Relaxed structures from a DFT study of P on Al's site in In3AlAs4 (P-43m)

They can include metastable forms and reference structures, such as a clean host or a free molecule. Learned potentials proposed many of the starting structures, and made any amorphous part.

A periodic cell (Al5As24In18P, charge +2), relaxed in DD-RSH-CAM:
48
Lattice="-5.9727 -5.9727 5.9727 -5.9727 5.9727 5.9727 -5.9727 0 -11.9455" pbc="T T T"
In -8.96 0.078 -8.946
As -7.417 1.459 -7.371
In -8.949 -2.991 -6.034
Al -5.991 0 -5.939
In -8.964 3.007 -5.9
As -10.572 -4.599 -4.603
As -7.429 -1.457 -4.541
As -10.509 1.413 -4.539
As -4.538 1.425 -4.518
In -11.998 -2.981 -2.982
In -3.003 -0.059 -2.99
In -8.946 -0.013 -2.973
In -11.867 3.013 -3
In -5.971 2.974 -2.972
As -10.504 -1.463 -1.451
As -13.346 1.456 -1.469
As -4.582 -1.416 -1.423
As -7.406 1.424 -1.419
As -10.523 4.567 -1.406
In -8.962 -3.015 -0.002
Al -11.919 0 -0.034
Al -6.001 -0.002 0.034
In -8.96 2.98 -0.002
As -13.34 -1.418 1.421
As -1.371 -1.348 1.366
As -10.511 1.425 1.418
As -7.398 4.566 1.405
As -7.418 -1.468 1.451
As -4.572 1.455 1.465
In -5.921 -2.983 2.98
In -14.917 -0.061 2.989
In -8.973 -0.014 2.971
In -11.948 2.974 2.969
In -6.05 3.012 2.996
As -10.494 -1.453 4.54
As -4.531 -1.416 4.531
As -13.383 1.427 4.516
As -7.409 1.413 4.536
As -7.348 -4.598 4.602
Al -11.932 0.002 5.938
In -8.957 3.007 5.893
P -5.976 -5.958 5.974
In -8.974 -2.989 6.029
Al -5.974 0.012 5.972
As -7.417 -1.418 7.412
As -10.501 1.459 7.368
In -8.959 0.076 8.943
As -10.574 -1.349 10.576

A periodic cell (Al5As24In18P, charge +1, net moment 1 μB), relaxed in DD-RSH-CAM:
48
Lattice="-5.9727 -5.9727 5.9727 -5.9727 5.9727 5.9727 -5.9727 0 -11.9455" pbc="T T T"
As -10.502 -1.423 -7.41
As -7.41 1.444 -7.39
In -8.954 -2.995 -6.002
Al -5.987 0 -5.958
In -8.954 2.998 -5.931
As -10.523 -4.557 -4.539
As -7.42 -1.444 -4.542
As -10.51 1.42 -4.545
As -4.55 1.437 -4.546
In -11.974 -2.977 -2.981
In -8.955 -0.004 -2.983
In -3.012 -0.023 -3.005
In -11.89 2.999 -2.987
In -5.971 2.982 -2.98
As -13.356 1.443 -1.451
As -10.511 -1.439 -1.441
As -4.566 -1.419 -1.433
As -7.408 1.43 -1.43
As -10.513 4.562 -1.415
In -8.96 -2.989 0
Al -11.929 0.004 -0.011
Al -5.992 -0.001 0.011
In -8.96 2.983 0
As -13.356 -1.419 1.43
As -7.408 -1.445 1.446
As -10.512 1.432 1.43
As -4.564 1.442 1.441
As -7.405 4.561 1.413
In -5.945 -2.984 2.985
In -14.91 -0.02 3.001
In -8.965 -0.003 2.979
In -2.987 0.049 2.985
In -11.951 2.982 2.978
In -6.026 2.995 2.98
As -7.403 -4.563 4.545
As -10.505 -1.437 4.539
As -13.372 1.439 4.543
As -7.407 1.42 4.54
As -4.568 4.554 4.559
In -8.964 2.999 5.923
P -5.976 -5.967 5.975
In -8.971 -2.989 5.993
Al -11.934 0.005 5.959
Al -5.973 0.003 5.971
As -7.415 -1.427 7.405
As -10.503 1.445 7.391
As -7.381 4.562 7.381
In -8.959 0.037 8.958

A periodic cell (Al5As24In18P), relaxed in DD-RSH-CAM:
48
Lattice="-5.9727 -5.9727 5.9727 -5.9727 5.9727 5.9727 -5.9727 0 -11.9455" pbc="T T T"
As -7.375 -1.401 -10.538
In -8.936 0.074 -8.931
As -10.441 -1.436 -7.367
As -7.383 1.524 -7.405
Al -6 0.018 -5.993
In -8.954 3.004 -5.882
In -9.014 -3.045 -5.809
As -10.676 -4.69 -4.69
As -4.571 1.456 -4.573
As -13.344 -1.437 -4.476
As -7.383 -1.417 -4.541
As -10.517 1.396 -4.54
In -11.78 -3.03 -3.037
In -5.962 -2.975 -2.978
In -8.933 -0.007 -2.968
In -3.014 0.038 -3.019
In -14.902 0.066 -2.959
In -11.857 3.007 -2.978
As -10.506 -1.405 -1.407
As -4.522 -1.425 -1.427
As -7.397 1.447 -1.415
As -13.376 1.515 -1.406
As -10.48 4.611 -1.439
In -8.944 -2.982 -0.002
Al -11.957 0.02 -0.008
Al -5.988 -0.036 -0.013
In -8.978 2.999 0.002
As -10.517 1.428 1.438
As -4.552 1.388 1.411
As -7.409 4.54 1.436
As -7.389 -1.457 1.47
As -13.391 -1.36 1.472
In -14.991 0.168 2.934
In -11.95 -2.966 2.981
In -5.878 -2.978 3.008
In -8.954 0 2.995
In -5.956 2.965 2.962
As -7.396 1.433 4.547
As -7.373 -4.565 4.563
As -10.482 -1.46 4.56
As -13.35 1.431 4.555
As -4.574 4.566 4.568
P -6.772 5.182 5.182
Al -11.955 -0.039 5.966
Al -5.987 -0.022 5.957
In -8.976 2.962 5.998
In -8.94 -2.989 6.06
As -10.532 1.387 7.404

A periodic cell (Al5As24In18P, charge -1, net moment 1 μB), relaxed in DD-RSH-CAM:
48
Lattice="-5.9727 -5.9727 5.9727 -5.9727 5.9727 5.9727 -5.9727 0 -11.9455" pbc="T T T"
In -8.904 0.029 -8.98
As -10.461 -1.408 -7.398
As -7.361 1.474 -7.425
As -10.514 4.444 -7.39
Al -5.979 0.008 -5.99
In -8.924 2.947 -5.907
In -9.049 -3.025 -5.836
As -10.7 -4.667 -4.698
As -7.393 -1.421 -4.552
As -4.551 1.43 -4.557
As -13.386 -1.41 -4.487
As -10.521 1.394 -4.527
As -13.356 4.404 -4.483
In -11.824 -3.01 -3.054
In -5.967 -2.969 -2.981
In -8.943 -0.017 -2.972
In -2.942 0.071 -2.968
In -14.97 0.046 -2.945
In -11.881 2.93 -2.891
As -10.533 -1.405 -1.414
As -4.503 -1.425 -1.446
As -13.418 1.452 -1.361
As -7.396 1.457 -1.446
As -10.473 4.59 -1.433
Al -5.959 -0.001 -0.059
In -8.971 -2.982 -0.011
Al -11.98 -0.004 0.017
In -8.96 2.998 0.008
As -7.407 -1.387 1.378
As -10.531 1.435 1.427
As -4.505 1.394 1.363
As -7.401 4.537 1.447
As -13.412 -1.386 1.476
In -15.022 0.163 2.914
In -5.937 2.928 2.937
In -11.939 -2.963 2.966
In -5.958 -2.892 2.956
In -8.964 -0.001 2.973
As -7.366 -4.437 4.516
As -10.532 -1.404 4.545
As -13.383 1.438 4.537
As -7.395 1.413 4.524
P -6.649 5.211 5.34
In -8.942 -2.94 5.964
Al -11.985 -0.007 5.974
Al -5.99 -0.023 5.965
In -8.97 2.938 5.978
As -10.569 1.416 7.41

A periodic cell (Al5As24In18P, charge -2), relaxed in DD-RSH-CAM:
48
Lattice="-5.9727 -5.9727 5.9727 -5.9727 5.9727 5.9727 -5.9727 0 -11.9455" pbc="T T T"
In -8.813 -0.002 -8.974
As -7.224 1.48 -7.496
As -10.432 -1.37 -7.376
As -10.454 4.277 -7.4
Al -11.944 0.009 -5.967
Al -5.946 0.017 -5.987
In -8.809 2.866 -5.932
In -9.206 -3.038 -5.656
As -10.998 -4.948 -5.006
As -7.387 -1.403 -4.558
As -13.363 -1.369 -4.465
As -10.487 1.411 -4.503
As -4.528 1.453 -4.536
As -13.375 4.232 -4.445
In -11.637 -3.028 -3.225
In -5.981 -2.949 -2.974
In -14.964 0.022 -2.866
In -8.92 -0.016 -2.947
In -2.901 0.132 -2.911
In -11.886 2.868 -2.798
As -10.556 -1.381 -1.415
As -4.475 -1.422 -1.443
As -7.373 1.476 -1.427
As -10.453 4.595 -1.436
As -13.483 1.484 -1.25
Al -5.915 0.027 -0.059
In -8.977 -2.952 -0.03
Al -11.995 0.008 0.031
In -8.948 3.018 0.018
As -7.396 -1.347 1.344
As -4.436 1.39 1.362
As -10.534 1.457 1.431
As -13.416 -1.388 1.484
As -7.407 4.564 1.474
In -15.162 0.188 2.765
In -5.939 2.891 2.897
In -11.934 -2.938 2.981
In -5.989 -2.817 2.986
In -8.963 0.01 2.962
As -7.38 -4.321 4.546
As -13.469 1.432 4.464
As -7.401 1.422 4.521
As -10.571 -1.333 4.552
P -6.362 5.294 5.614
In -8.95 -2.839 5.954
Al -12.043 0.048 5.968
In -9.033 2.868 5.996
As -10.618 1.397 7.481
